Relaxed structures from a DFT study of an As dangling bond (backed by one Al, one Ga and one In) near the interface of Al2O3 on As-terminated In0.5Ga0.5As(001)

They can include metastable forms and reference structures, such as a clean host or a free molecule. Learned potentials proposed many of the starting structures, and made any amorphous part.

A reaction's end (Al58As56Ga24H5In24O82, net moment 1 μB), relaxed in r2SCAN:
249
Lattice="11.849 0 0 0 11.7451 0 -0.5169 -0.4714 31.2563" pbc="T T T"
As 0.875 0.691 0.201
As 7.993 2.039 0.206
As 8.106 7.749 0.237
As 4.165 4.739 0.251
As 10.646 4.866 0.443
H 5.271 5.764 0.444
As 0.674 6.524 0.543
As 3.425 9.329 0.64
As 9.594 9.7 0.624
In 11.793 2.745 1.536
In 5.77 8.736 1.534
Ga 2.62 11.463 1.581
Ga 8.521 0.009 1.72
In 5.743 2.933 1.651
Ga 2.628 5.732 1.924
Ga 8.988 5.963 1.871
In 11.675 8.636 1.892
As 4.093 1.315 2.976
As 10.072 1.394 3.1
As 7.378 4.422 3.099
As 4.178 7.216 3.192
As 7.235 10.191 3.186
As 1.405 4.112 3.282
As 1.381 10.151 3.308
As 10.114 7.315 3.52
In 5.632 -0.063 4.61
Ga 8.678 2.847 4.557
Ga 2.841 2.731 4.65
In 5.706 5.725 4.674
In 11.705 5.653 4.747
Ga 2.792 8.658 4.671
In 11.57 11.64 4.657
Ga 8.624 8.782 4.753
As 1.407 1.314 6.108
As 7.288 1.392 6.057
As 4.149 4.22 6.142
As 10.001 4.254 6.138
As 1.43 7.2 6.149
As 7.262 7.251 6.143
As 4.105 10.181 6.129
As 10.007 10.213 6.187
Ga 8.635 -0.047 7.569
In 5.736 2.8 7.633
In 11.654 2.8 7.562
Ga 2.776 5.717 7.572
Ga 8.652 5.783 7.572
In 5.689 8.725 7.619
In 11.636 8.682 7.578
Ga 2.732 11.608 7.604
As 10.027 1.37 9.034
As 1.383 4.288 9.033
As 4.098 7.203 9.042
As 7.296 10.224 9.049
As 4.096 1.337 9.079
As 7.303 4.332 9.073
As 10.013 7.239 9.056
As 1.361 10.157 9.072
In 11.606 -0.096 10.515
Ga 2.718 2.821 10.511
Ga 8.7 2.865 10.482
In 11.606 5.734 10.488
Ga 2.714 8.637 10.494
Ga 8.661 8.763 10.502
In 5.714 -0.093 10.562
In 5.686 5.786 10.552
As 4.098 10.102 11.917
As 1.288 1.429 11.995
As 7.343 1.444 11.966
As 4.083 4.274 11.993
As 10.059 4.261 12.008
As 1.313 7.197 11.974
As 7.288 7.307 11.968
As 10.031 10.207 12.017
Ga 2.684 -0.154 13.251
Ga 8.692 5.818 13.332
Ga 8.713 0.026 13.445
Ga 2.632 5.681 13.418
In 5.755 2.881 13.47
In 5.692 8.741 13.503
In 11.596 8.679 13.47
In 11.587 2.849 13.64
As 4.116 1.235 14.654
As 3.983 7.169 14.796
As 1.371 10.226 14.798
As 7.296 10.39 14.849
As 7.338 4.481 14.89
As 9.938 7.204 14.91
As 1.357 4.311 15.126
As 9.955 1.418 15.197
Ga 2.777 2.519 16.23
Ga 2.855 8.833 16.229
Ga 8.503 8.783 16.23
In 5.632 5.874 16.318
In 5.547 -0.096 16.395
In -0.077 -0.072 16.503
Ga 8.505 3.062 16.528
In -0.272 5.924 16.557
As 4.597 3.695 17.499
As 6.519 8.007 17.546
As 10.493 9.548 17.527
As 2.147 0.599 17.654
As 6.502 2.074 17.733
As 1.103 7.849 17.708
As 4.622 9.636 17.803
H 8.688 0.022 18.15
As 9.994 4.559 18.231
H 1.952 7.109 18.755
O 8.201 0.062 18.98
H 10.145 9.776 18.985
Al 3.12 3.878 19.436
O 1.507 4.612 19.697
O 0.03 2.017 19.833
Al -0.111 3.808 19.829
O 6.892 5.868 19.791
Al 1.588 1.062 19.942
Al 7.424 1.569 20.042
Al 8.643 5.666 20.013
Al 6.945 7.818 19.957
O 6.927 9.584 20.177
O 4.559 0.225 20.354
O 9.049 2.309 20.436
O 2.864 2.366 20.372
O 3.872 5.111 20.521
O 8.765 7.445 20.452
Al 8.35 10.668 20.46
Al 10.48 1.251 20.584
O 6.055 2.623 20.804
Al 5.717 10.779 20.775
O 10.022 11.343 20.767
Al 4.469 1.797 20.933
Al 5.509 5.698 20.867
Al 2.175 5.798 21.021
O 7.156 0.125 21.134
O 5.487 7.463 21.104
O 1.11 -0.081 21.151
O 2.687 7.477 21.412
O 11.193 3.875 21.552
O 8.726 4.876 21.608
O 0.446 6.372 21.553
Al 9.759 8.233 21.8
O -0.347 8.866 21.822
Al 4.186 8.269 22.032
O 8.886 9.734 22.024
Al 9.358 3.236 22.073
O 4.775 9.975 22.084
Al 0.644 10.416 22.233
Al 1.098 7.868 22.325
O 10.423 1.357 22.381
O 6.226 5.05 22.376
Al 6.198 3.242 22.502
O 1.985 4.711 22.49
O 4.285 2.607 22.561
Al 0.164 5.024 22.633
Al 9.778 11.228 22.63
O 7.838 2.521 22.752
Al 7.878 5.815 22.915
O 1.929 9.444 22.945
Al 2.715 3.266 23.076
O 9.29 7.031 23.052
O 11.337 10.958 23.529
Al 11.353 2.182 23.584
O 1.248 2.411 23.57
Al 4.845 10.946 23.624
O 5.923 0.735 23.75
O 4.099 7.695 23.735
O 10.117 3.387 23.783
O 8.595 -0.13 23.918
Al 7.572 1.306 23.985
O 1.284 7.368 24.042
O 3.572 0.495 24.172
O 7.035 7.043 24.197
O 6.011 3.173 24.322
O -0.281 5.266 24.344
O 8.204 4.891 24.436
O 6.208 9.992 24.381
Al 4.674 1.901 24.506
Al 2.591 8.613 24.512
Al 8.765 7.474 24.715
O 3.255 3.293 24.793
Al 5.384 7.185 24.819
O 3.801 9.947 24.84
Al 7.877 10.281 24.929
O 9.094 9.102 24.985
Al 6.622 4.586 25.149
Al 9.925 4.676 25.087
Al -0.27 -0.335 25.229
O -0.287 1.483 25.215
Al 0.88 6.203 25.295
Al 1.474 2.327 25.424
O 5.108 5.498 25.365
Al 3.007 -0.359 25.674
O 8.009 1.637 25.726
O 1.259 10.711 25.77
Al 3.63 4.621 25.937
O 9.668 6.503 25.917
O 2.479 5.883 25.973
Al 5.412 9.857 26.006
O 5 1.88 26.313
O 2.239 8.436 26.282
O 10.25 -0.122 26.407
O 2.46 1.21 26.373
O 0.974 3.61 26.418
O 5.362 8.097 26.351
Al 9.723 1.676 26.457
O 9.867 3.538 26.476
O 7.149 10.303 26.579
Al 6.657 2.238 26.724
O 6.812 4.015 26.778
O 0.325 6.709 26.901
O 4.404 11.034 26.904
Al 10.559 7.441 27.227
O 11.145 9.138 27.25
Al 1.11 9.514 27.272
O 3.562 3.802 27.533
Al 2.149 6.978 27.485
Al 3.559 1.972 27.591
Al 10.64 10.738 27.907
Al 1.099 3.584 28.131
Al 5.212 7.575 28.067
O 8.467 8.337 28.22
Al 7.751 9.932 28.201
O 9.48 1.84 28.272
Al 9.707 3.644 28.284
O 3.833 6.48 28.259
O 0.491 11.067 28.299
O 6.983 1.924 28.395
Al 6.763 4.772 28.369
O 6.587 6.514 28.442
O 1.779 8.426 28.628
O 1.904 2.068 28.703
O 9.109 10.999 28.73
Al 4.791 11.133 28.666
O 11.344 4.022 28.809
O 8.469 4.84 28.79
O 1.68 5.232 28.787
O 10.352 6.67 28.835
O 4.703 9.097 28.832
O 4.521 1.254 28.933
Al 3.619 4.855 29.035
O 6.599 11.057 29.014
Al 8.102 0.723 29.143
Al 8.45 6.781 29.088
O 2.992 10.998 29.21
Al 1.552 0.379 29.339
O 5.473 4.008 29.277
Al -0.095 5.668 29.419
Al 3.044 9.239 29.582
Al 5.766 2.262 29.674
H 9.513 9.43 30.456

A reaction's end (Al58As56Ga24H5In24O82, net moment 1 μB), relaxed in r2SCAN:
249
Lattice="11.849 0 0 0 11.7451 0 -0.5169 -0.4714 31.2563" pbc="T T T"
As 0.89 0.692 0.224
As 7.974 2.058 0.228
As 4.147 4.711 0.236
As 8.122 7.747 0.251
As 10.655 4.838 0.427
H 5.258 5.733 0.425
As 0.678 6.504 0.532
As 3.447 9.322 0.645
As 9.615 9.698 0.63
In 5.788 8.722 1.547
In 11.806 2.739 1.557
Ga 2.638 11.45 1.595
Ga 8.536 0.001 1.735
In 5.74 2.921 1.674
Ga 2.634 5.711 1.925
Ga 9.005 5.937 1.865
In 11.694 8.615 1.898
As 4.112 1.288 2.992
As 10.093 1.375 3.11
As 7.396 4.405 3.106
As 4.2 7.188 3.189
As 7.265 10.166 3.196
As 1.427 4.094 3.294
As 1.404 10.126 3.314
As 10.139 7.281 3.516
Ga 8.702 2.823 4.569
In 5.666 11.658 4.623
Ga 2.865 2.706 4.663
In 5.731 5.707 4.687
Ga 2.824 8.632 4.675
In 11.598 11.615 4.669
In 11.73 5.631 4.763
Ga 8.659 8.746 4.762
As 1.445 1.279 6.118
As 7.333 1.354 6.065
As 4.188 4.184 6.148
As 10.038 4.216 6.148
As 4.148 10.144 6.133
As 1.471 7.169 6.153
As 7.305 7.214 6.155
As 10.054 10.166 6.194
Ga 8.686 -0.096 7.577
In 5.782 2.762 7.639
In 11.697 2.764 7.578
Ga 2.816 5.683 7.578
Ga 8.694 5.738 7.589
In 11.688 8.643 7.601
In 5.74 8.694 7.63
Ga 2.783 11.572 7.613
As 10.084 1.31 9.038
As 1.437 4.249 9.042
As 4.158 7.157 9.038
As 4.163 1.288 9.087
As 7.354 4.276 9.085
As 10.068 7.185 9.067
As 1.433 10.108 9.084
As 7.357 10.178 9.062
In -0.173 -0.148 10.524
Ga 2.794 2.786 10.509
Ga 8.75 2.79 10.488
In 11.654 5.677 10.514
Ga 2.803 8.596 10.509
Ga 8.721 8.706 10.518
In 5.784 -0.139 10.584
In 5.728 5.731 10.556
As 1.392 1.373 11.973
As 7.402 1.387 12.003
As 4.155 4.218 12.02
As 10.113 4.165 12.005
As 1.406 7.137 11.96
As 7.335 7.238 11.968
As 4.208 10.037 11.953
As 10.1 10.15 12.017
Ga 2.815 -0.171 13.252
Ga 8.694 5.69 13.307
Ga 2.704 5.636 13.442
In -0.137 8.638 13.441
Ga 8.793 -0.037 13.47
In 5.831 2.838 13.526
In -0.169 2.752 13.616
In 5.794 8.661 13.567
As 4.186 1.212 14.726
As 10.068 7.051 14.77
As 1.457 10.23 14.757
As 4.044 7.114 14.855
As 7.474 10.255 14.905
As 7.399 4.421 14.974
As 1.43 4.21 15.11
As 10.111 1.308 15.19
Ga 8.901 8.654 16.189
Ga 2.918 8.866 16.194
In 5.686 -0.145 16.384
Ga 2.822 2.461 16.351
In 5.61 5.75 16.435
Ga 8.674 2.934 16.514
In -0.264 5.746 16.468
In -0.049 11.457 16.584
As 0.862 7.93 17.433
As 6.614 7.954 17.526
As 4.566 3.62 17.639
As 2.156 0.527 17.737
As 6.874 1.882 17.743
As 4.682 9.604 17.806
H 8.659 11.173 17.798
As 10.722 9.346 17.85
H 7.602 9.969 17.889
As 10.003 4.582 18.259
O 8.039 10.703 18.374
H 1.182 7.65 18.887
Al 3.044 3.967 19.417
O 9.813 -0.14 19.824
O 1.452 4.721 19.753
O 6.894 5.908 19.847
O 0.036 2.092 19.873
Al -0.132 3.868 19.875
Al 1.558 1.097 19.996
Al 8.655 5.758 20.006
Al 6.906 7.855 19.969
Al 7.411 1.839 20.13
Al 8.385 10.702 20.247
O 6.915 9.589 20.333
O 4.555 0.323 20.416
Al 10.415 1.288 20.435
O 2.79 2.465 20.446
O 8.766 7.531 20.441
O 9.067 2.478 20.484
O 3.839 5.163 20.553
O 7.217 0.216 20.832
O 6.017 2.795 20.783
Al 5.716 10.853 20.753
Al 4.44 1.924 20.876
Al 5.483 5.732 20.884
Al 2.163 5.863 21.048
O 5.447 7.493 21.12
O 1.082 -0.041 21.229
O 2.649 7.547 21.41
O 11.184 3.874 21.629
O 8.744 5.002 21.634
O 0.407 6.412 21.589
Al 9.796 8.335 21.726
O -0.314 8.913 21.821
O 9.14 9.997 21.8
Al 4.159 8.326 22.034
Al 9.312 3.365 22.075
O 4.751 10.035 22.075
O 10.447 1.091 22.256
Al 0.649 10.44 22.296
O 6.216 5.122 22.42
Al 1.081 7.895 22.361
Al 6.152 3.323 22.515
O 2.005 4.82 22.538
O 4.316 2.68 22.556
O 7.79 2.557 22.693
Al 0.188 5.048 22.655
Al 7.868 5.922 22.925
Al 9.764 11.245 22.867
Al 2.722 3.325 22.997
O 9.229 7.203 23.023
O 1.923 9.459 23.004
Al 11.379 2.091 23.408
O 1.249 2.491 23.434
O 11.326 10.872 23.646
Al 4.797 10.984 23.617
O 5.885 0.773 23.709
O 4.08 7.73 23.739
O 10.075 3.22 23.762
O 8.498 -0.045 23.977
Al 7.493 1.427 24.014
O 1.241 7.371 24.073
O 3.539 0.524 24.167
O 6.052 3.176 24.342
O -0.347 5.244 24.343
O 7.033 7.055 24.263
O 8.235 4.899 24.395
O 6.156 10.044 24.4
Al 4.637 1.936 24.489
Al 2.569 8.619 24.549
O 3.234 3.318 24.745
Al 8.77 7.582 24.72
Al 5.355 7.201 24.826
O 9.048 9.24 24.897
O 3.769 9.977 24.861
Al 9.916 4.575 25.036
Al 7.787 10.365 24.986
O -0.148 1.448 25.051
Al 6.634 4.64 25.136
Al -0.222 -0.294 25.294
Al 1.463 2.361 25.326
O 5.084 5.503 25.338
Al 0.834 6.183 25.314
Al 2.986 -0.318 25.689
O 7.925 1.667 25.775
O 1.276 10.722 25.839
Al 3.599 4.634 25.912
O 9.642 6.612 25.917
O 2.453 5.9 25.968
Al 5.342 9.878 26.018
O 2.43 1.264 26.34
O 4.95 1.928 26.301
O 0.952 3.64 26.348
O 5.32 8.115 26.35
O 2.227 8.444 26.313
O 10.28 0.002 26.446
Al 9.585 1.701 26.545
O 9.835 3.524 26.48
O 7.085 10.316 26.62
Al 6.581 2.303 26.759
O 6.801 4.074 26.774
O 0.299 6.724 26.913
O 4.373 11.086 26.916
Al 10.546 7.478 27.234
O 11.114 9.187 27.243
Al 1.096 9.531 27.305
O 3.517 3.828 27.517
Al 2.128 6.984 27.498
Al 3.504 2 27.583
Al 10.612 10.782 27.934
Al 1.084 3.62 28.069
Al 5.188 7.607 28.071
Al 7.704 9.971 28.242
O 9.402 1.898 28.334
Al 9.681 3.688 28.316
O 3.818 6.504 28.262
O 8.437 8.391 28.257
O 0.46 11.087 28.333
O 6.917 1.97 28.42
Al 6.743 4.825 28.37
O 6.57 6.563 28.446
O 1.857 2.095 28.677
O 1.751 8.439 28.653
O 9.062 11.057 28.72
Al 4.753 11.177 28.679
O 11.335 4.066 28.761
O 8.447 4.888 28.792
O 1.665 5.269 28.752
O 10.335 6.712 28.843
O 4.682 9.134 28.822
O 4.47 1.3 28.936
Al 3.603 4.876 29.026
O 6.557 11.108 29.046
Al 8.435 6.828 29.104
Al 8.027 0.76 29.185
O 2.964 11.02 29.218
O 5.437 4.06 29.254
Al 1.527 0.411 29.354
Al -0.102 5.701 29.401
Al 3.027 9.259 29.594
Al 5.702 2.315 29.702
H 9.538 9.42 30.46

A reaction's end (Al58As56Ga24H5In24O82, net moment 1 μB), relaxed in r2SCAN:
249
Lattice="11.849 0 0 0 11.7451 0 -0.5169 -0.4714 31.2563" pbc="T T T"
As 0.892 0.696 0.215
As 7.991 2.026 0.184
As 8.123 7.761 0.244
As 4.188 4.758 0.265
H 5.295 5.786 0.434
As 10.689 4.905 0.463
As 0.717 6.562 0.558
As 3.447 9.344 0.647
As 9.616 9.711 0.626
In -0.026 2.765 1.543
In 5.795 8.753 1.543
Ga 2.649 11.481 1.592
Ga 8.541 0.022 1.723
In 5.776 2.955 1.657
Ga 2.662 5.755 1.943
Ga 9.016 5.989 1.886
In 11.702 8.667 1.908
As 4.125 1.337 2.992
As 10.096 1.414 3.108
As 7.412 4.441 3.115
As 4.211 7.24 3.216
As 7.264 10.205 3.203
As 1.435 4.131 3.298
As 1.414 10.178 3.332
As 10.146 7.339 3.536
In 5.668 -0.041 4.627
Ga 8.713 2.866 4.577
In 11.602 -0.072 4.678
Ga 2.875 2.755 4.669
In 5.743 5.749 4.697
Ga 2.827 8.684 4.697
In 11.738 5.676 4.764
Ga 8.66 8.804 4.775
As 1.439 1.348 6.14
As 7.327 1.408 6.081
As 4.186 4.242 6.17
As 10.039 4.277 6.164
As 1.464 7.222 6.173
As 7.303 7.271 6.173
As 4.144 10.206 6.157
As 10.051 10.232 6.212
Ga 2.769 -0.11 7.629
Ga 8.681 -0.029 7.595
In 11.698 2.842 7.603
Ga 2.812 5.744 7.6
Ga 8.695 5.804 7.605
In 11.68 8.705 7.616
In 5.736 8.753 7.649
In 5.778 2.82 7.658
As 4.133 1.362 9.11
As 10.08 1.385 9.061
As 1.421 4.338 9.091
As 7.349 4.345 9.105
As 4.141 7.229 9.07
As 10.059 7.26 9.099
As 1.414 10.18 9.111
As 7.35 10.244 9.089
Ga 2.763 2.852 10.546
Ga 8.754 2.873 10.508
Ga 2.776 8.668 10.537
In 5.752 -0.074 10.589
In 11.657 -0.074 10.554
In 5.724 5.803 10.572
In 11.652 5.79 10.572
Ga 8.716 8.783 10.553
As 1.356 1.442 12.032
As 7.371 1.466 11.988
As 10.12 4.249 12.046
As 4.122 4.307 12.034
As 7.323 7.315 11.996
As 4.188 10.094 11.98
As 1.362 7.288 12.058
As 10.084 10.242 12.072
Ga 2.791 -0.115 13.278
Ga 8.728 5.811 13.331
Ga 8.718 0.043 13.474
In 5.822 2.932 13.501
Ga 2.677 5.725 13.458
In 5.776 8.728 13.602
In -0.173 8.812 13.609
In -0.201 2.829 13.695
As 4.218 1.254 14.682
As 7.39 4.508 14.936
As 4.016 7.175 14.885
As 10.024 7.18 14.864
As 7.444 10.326 14.938
As 1.535 10.375 14.951
As 9.953 1.425 15.195
As 1.421 4.325 15.154
Ga 2.794 2.484 16.226
Ga 8.809 8.768 16.316
Ga 2.921 8.879 16.301
In 5.63 -0.147 16.38
In 5.674 5.854 16.382
Ga 8.564 3.05 16.541
In 11.555 5.859 16.547
In 11.177 0.064 17.122
As 1.895 0.566 17.49
As 4.65 3.617 17.524
As 0.809 8.056 17.516
As 6.639 7.986 17.558
As 6.612 1.986 17.757
As 4.727 9.6 17.866
As 10.567 9.395 17.995
H 7.672 10.495 18.096
As 10.016 4.539 18.253
H 10.239 1.038 18.469
O 8.422 10.874 18.566
H 1.153 7.737 18.956
Al 3.137 3.894 19.426
O 1.538 4.672 19.675
O 6.881 5.815 19.802
Al 1.592 1.031 19.906
O 0.124 2.078 19.912
Al -0.06 3.838 19.864
Al 8.637 5.64 20.034
Al 6.928 7.776 19.991
Al 10.379 1.269 20.167
Al 7.319 1.765 20.158
O 2.849 2.353 20.287
O 8.974 2.394 20.343
O 6.856 9.51 20.286
Al 8.354 10.568 20.324
O 4.512 0.238 20.394
O 3.871 5.092 20.547
O 8.735 7.408 20.487
Al 5.68 10.767 20.717
O 9.931 11.41 20.655
O 7.165 0.139 20.84
O 5.939 2.717 20.815
Al 5.509 5.661 20.888
Al 4.395 1.805 20.961
Al 2.182 5.797 21.045
O 1.184 -0.169 21.067
O 5.467 7.415 21.117
O 2.68 7.485 21.4
O 0.45 6.38 21.55
O 11.184 3.926 21.551
O 8.719 4.845 21.621
Al 9.751 8.246 21.795
O -0.351 8.862 21.823
Al 9.381 3.174 22.033
Al 4.187 8.259 22.026
O 8.908 9.763 21.962
O 4.743 9.973 22.061
O 10.369 1.431 22.219
Al 0.639 10.413 22.195
Al 1.088 7.872 22.327
O 6.218 5.054 22.415
Al 6.153 3.263 22.531
O 1.963 4.712 22.505
Al 9.754 11.335 22.482
O 4.225 2.613 22.578
Al 0.142 5.047 22.639
O 7.786 2.488 22.663
Al 7.896 5.801 22.919
O 1.901 9.44 22.96
Al 2.671 3.274 23.121
O 9.292 7.031 23.055
O 11.318 11.05 23.434
Al 11.321 2.126 23.501
O 1.221 2.385 23.573
Al 4.818 10.941 23.592
O 5.894 0.746 23.674
O 4.092 7.684 23.73
O 8.579 -0.108 23.836
O 10.094 3.341 23.772
Al 7.545 1.315 23.951
O 1.277 7.346 24.038
O 3.555 0.482 24.164
O 7.038 7.03 24.218
O 6.007 3.156 24.332
O -0.303 5.253 24.349
O 8.197 4.865 24.433
O 6.198 10.014 24.35
Al 4.644 1.891 24.498
Al 2.579 8.603 24.504
Al 8.769 7.483 24.716
O 3.241 3.29 24.81
Al 5.378 7.175 24.816
O 3.791 9.936 24.824
O 9.098 9.119 24.946
Al 7.882 10.298 24.872
Al 6.613 4.589 25.149
Al 9.913 4.64 25.065
Al -0.314 -0.359 25.168
O -0.345 1.467 25.181
Al 0.859 6.192 25.298
Al 1.398 2.29 25.43
O 5.093 5.491 25.367
Al 2.982 -0.377 25.657
O 7.987 1.623 25.694
O 1.218 10.7 25.736
Al 3.615 4.614 25.947
O 9.657 6.504 25.918
O 2.458 5.87 25.979
Al 5.412 9.858 25.978
O 4.983 1.859 26.299
O 5.355 8.096 26.344
O 2.225 8.437 26.274
O 10.22 -0.153 26.368
O 2.429 1.19 26.361
Al 9.716 1.658 26.411
O 0.938 3.583 26.428
O 9.847 3.521 26.46
O 7.155 10.298 26.539
Al 6.641 2.226 26.704
O 6.795 4.004 26.775
O 0.315 6.701 26.906
O 4.389 11.017 26.887
Al 10.545 7.425 27.235
O 11.13 9.123 27.245
Al 1.088 9.511 27.26
O 3.549 3.787 27.536
Al 2.132 6.985 27.475
Al 3.536 1.955 27.577
Al 10.624 10.73 27.876
Al 1.072 3.559 28.14
Al 5.194 7.563 28.059
O 9.466 1.811 28.235
O 8.458 8.313 28.199
Al 7.747 9.913 28.162
Al 9.684 3.618 28.26
O 3.808 6.469 28.255
O 0.472 11.063 28.283
O 6.97 1.906 28.373
Al 6.745 4.755 28.37
O 6.567 6.499 28.448
O 1.764 8.424 28.623
Al 4.778 11.114 28.647
O 1.89 2.047 28.698
O 9.099 10.977 28.71
O 11.313 3.994 28.812
O 8.453 4.817 28.789
O 1.659 5.188 28.814
O 10.339 6.65 28.844
O 4.688 9.083 28.828
O 4.507 1.235 28.917
Al 3.585 4.843 29.036
O 6.591 11.037 28.979
Al 8.088 0.699 29.11
Al 8.439 6.765 29.082
O 2.976 10.984 29.197
Al 1.539 0.363 29.331
O 5.461 3.984 29.276
Al -0.125 5.632 29.448
Al 3.031 9.229 29.579
Al 5.756 2.239 29.654
H 9.532 9.444 30.458
